Relaxed structures: Fm-3m Li2S(110) on Fd-3m Ge(110)

3 cells of Li2S(110) on 3 of Ge(110), with [1-1-2] along [1-1-2]; the film is strained by +0.0% and +0.0% in the plane and +0.1% along its normal. The learned potential PET-MAD placed the film on the substrate, for up to three pairs of terminations. DFT then relaxed up to 6 Å on each side of the interface, with the rest of the substrate held and the rest of the film rigid, and the same atoms of each slab alone.

The interface (66 Ge, 6 H, 54 Li and 27 S atoms), relaxed in r2SCAN+rVV10:
153
Lattice="4.0008 5.658 0 -8.0016 5.658 0 0 0 53.76" pbc="T T F"
H 0.011 1.942 7.215
H -6 5.136 7.211
H -1.999 5.136 7.211
H 2.002 5.136 7.211
H -3.99 7.6 7.215
H 0.011 7.6 7.215
Ge -3.997 2.852 8.457
Ge 0.004 2.852 8.457
Ge -1.997 4.229 8.457
Ge 2.004 4.229 8.457
Ge -3.997 8.509 8.457
Ge -1.997 9.887 8.457
Ge 0.004 1.418 10.428
Ge -5.998 5.659 10.429
Ge -1.997 5.659 10.429
Ge 2.004 5.659 10.429
Ge -3.997 7.076 10.428
Ge 0.004 7.076 10.428
Ge -3.999 2.829 12.431
Ge 0.002 2.829 12.431
Ge -5.999 4.246 12.43
Ge -1.998 4.246 12.43
Ge 2.003 4.246 12.43
Ge -3.999 8.487 12.431
Ge 0 1.415 14.431
Ge -6.001 5.658 14.431
Ge -2 5.658 14.431
Ge 2 5.658 14.431
Ge -4.001 7.072 14.431
Ge 0 7.072 14.431
Ge -4.001 2.829 16.432
Ge 0 2.829 16.432
Ge -6.001 4.244 16.432
Ge -2 4.244 16.432
Ge 2 4.244 16.432
Ge -4.001 8.487 16.432
Ge 0 1.415 18.432
Ge -6.001 5.658 18.432
Ge -2 5.658 18.432
Ge 2 5.658 18.432
Ge -4.001 7.072 18.432
Ge 0 7.072 18.432
Ge -4.001 2.829 20.433
Ge 0 2.829 20.433
Ge -6.001 4.244 20.433
Ge -2 4.244 20.433
Ge 2 4.244 20.433
Ge -4.001 8.487 20.433
Ge 0 1.415 22.433
Ge -6.001 5.658 22.433
Ge -2 5.658 22.433
Ge 2 5.658 22.433
Ge -4.001 7.072 22.433
Ge 0 7.072 22.433
Ge 0.002 2.821 24.414
Ge -1.957 4.269 24.401
Ge -4.039 8.463 24.448
Ge -2.017 9.856 24.419
Ge -3.961 2.855 24.457
Ge 1.985 4.257 24.455
Ge -1.901 5.71 26.34
Ge -4.041 6.875 26.345
Ge 0.016 1.462 26.427
Ge -6.114 5.549 26.432
Ge 2.016 5.714 26.454
Ge 0.045 7.189 26.533
Ge -3.893 3.331 28.341
Ge 1.916 4.048 28.293
Ge -4.008 8.335 28.273
Ge -1.741 4.592 28.443
Ge -0.134 2.709 28.509
Ge -2.17 10.01 28.588
Li -0.156 6.212 30.382
Li -1.368 1.685 30.535
S -4.446 7.124 30.475
Li 1.371 2.537 30.617
S 1.987 4.995 30.55
Li -2.718 5.427 30.617
S -3.508 2.885 30.735
Li -3.862 9.533 30.659
Li -5.206 4.686 30.825
S -0.011 2.161 32.627
Li -2.035 3.531 32.619
Li 0.615 4.508 32.576
S -1.398 5.875 32.616
Li -3.302 7.442 32.584
Li 3.33 5.506 32.653
Li -6.022 6.497 32.699
Li -0.757 8.207 32.685
S -2.635 9.811 32.697
Li -1.352 1.703 34.644
Li 1.31 2.665 34.643
S -3.36 3.095 34.636
S 1.976 5.005 34.607
Li -2.686 5.461 34.619
Li -0.031 6.387 34.623
S -4.66 6.925 34.618
Li -4.005 9.277 34.648
Li -5.32 4.556 34.666
S -0.015 2.179 36.642
Li -2.015 3.594 36.642
Li 0.652 4.537 36.642
Li 3.319 5.48 36.642
S -1.349 5.951 36.642
Li -6.016 6.423 36.642
Li -3.349 7.366 36.642
Li -0.682 8.309 36.642
S -2.682 9.723 36.642
Li -1.349 1.708 38.645
Li 1.319 2.651 38.645
S -3.349 3.122 38.645
Li -5.349 4.537 38.645
S 1.985 5.008 38.645
Li -2.682 5.48 38.645
Li -0.015 6.423 38.645
S -4.683 6.894 38.645
Li -4.016 9.252 38.645
S -0.015 2.179 40.648
Li -2.015 3.594 40.648
Li 0.652 4.537 40.648
Li 3.319 5.48 40.648
S -1.349 5.951 40.648
Li -6.016 6.423 40.648
Li -3.349 7.366 40.648
Li -0.682 8.309 40.648
S -2.682 9.723 40.648
Li -1.351 1.706 42.639
Li 1.322 2.65 42.639
S -3.349 3.122 42.621
Li -5.346 4.536 42.639
S 1.985 5.008 42.621
Li -2.685 5.478 42.639
Li -0.012 6.422 42.639
S -4.683 6.894 42.621
Li -4.018 9.251 42.639
Li -2.035 3.585 44.628
Li 0.665 4.539 44.625
Li 3.299 5.471 44.628
Li -6.003 6.425 44.625
Li -3.369 7.357 44.628
Li -0.669 8.311 44.625
S -0.016 2.177 44.669
S -1.349 5.949 44.669
S -2.683 9.721 44.669
Li -1.493 1.655 46.529
Li 1.457 2.699 46.531
Li -5.211 4.585 46.531
Li -2.827 5.427 46.529
Li 0.124 6.471 46.531
Li -4.161 9.199 46.529
S -3.35 3.119 46.599
S 1.984 5.005 46.599
S -4.684 6.891 46.599

The strained slab of Fm-3m Li2S(110) alone (54 Li and 27 S atoms), relaxed in r2SCAN+rVV10:
81
Lattice="4.0008 5.658 0 -8.0016 5.658 0 0 0 30.24" pbc="T T F"
Li -1.49 1.658 7.236
Li 1.46 2.702 7.233
S -3.346 3.122 7.166
Li -5.208 4.588 7.233
S 1.988 5.008 7.166
Li -2.824 5.43 7.236
Li 0.127 6.474 7.233
S -4.68 6.894 7.166
Li -4.157 9.202 7.236
S -0.012 2.181 9.096
Li -2.029 3.588 9.138
Li 0.67 4.543 9.139
Li 3.305 5.474 9.138
S -1.345 5.953 9.096
Li -5.998 6.429 9.139
Li -3.363 7.36 9.138
Li -0.664 8.315 9.139
S -2.679 9.725 9.096
Li -1.349 1.708 11.126
Li 1.323 2.654 11.126
S -3.346 3.125 11.144
Li -5.345 4.54 11.126
S 1.989 5.011 11.144
Li -2.682 5.48 11.126
Li -0.01 6.426 11.126
S -4.679 6.897 11.144
Li -4.016 9.252 11.126
S -0.012 2.182 13.117
Li -2.012 3.597 13.117
Li 0.655 4.54 13.117
Li 3.322 5.483 13.117
S -1.345 5.954 13.117
Li -6.013 6.426 13.117
Li -3.346 7.369 13.117
Li -0.679 8.312 13.117
S -2.679 9.726 13.117
Li -1.346 1.711 15.12
Li 1.322 2.654 15.12
S -3.346 3.125 15.12
Li -5.346 4.54 15.12
S 1.988 5.011 15.12
Li -2.679 5.483 15.12
Li -0.012 6.426 15.12
S -4.68 6.897 15.12
Li -4.013 9.255 15.12
S -0.012 2.182 17.123
Li -2.012 3.597 17.123
Li 0.655 4.54 17.123
Li 3.322 5.483 17.123
S -1.345 5.954 17.123
Li -6.013 6.426 17.123
Li -3.346 7.369 17.123
Li -0.679 8.312 17.123
S -2.679 9.726 17.123
Li -1.348 1.71 19.114
Li 1.325 2.653 19.114
S -3.346 3.125 19.096
Li -5.343 4.539 19.114
S 1.988 5.011 19.096
Li -2.682 5.481 19.114
Li -0.009 6.425 19.114
S -4.68 6.897 19.096
Li -4.015 9.254 19.114
S -0.013 2.18 21.144
Li -2.032 3.588 21.103
Li 0.668 4.542 21.101
Li 3.302 5.474 21.103
S -1.346 5.952 21.144
Li -6 6.428 21.101
Li -3.366 7.36 21.103
Li -0.666 8.314 21.101
S -2.68 9.724 21.144
Li -1.49 1.658 23.004
Li 1.46 2.702 23.006
Li -5.208 4.588 23.006
Li -2.824 5.43 23.004
Li 0.127 6.474 23.006
Li -4.157 9.202 23.004
S -3.347 3.122 23.074
S 1.988 5.008 23.074
S -4.68 6.894 23.074
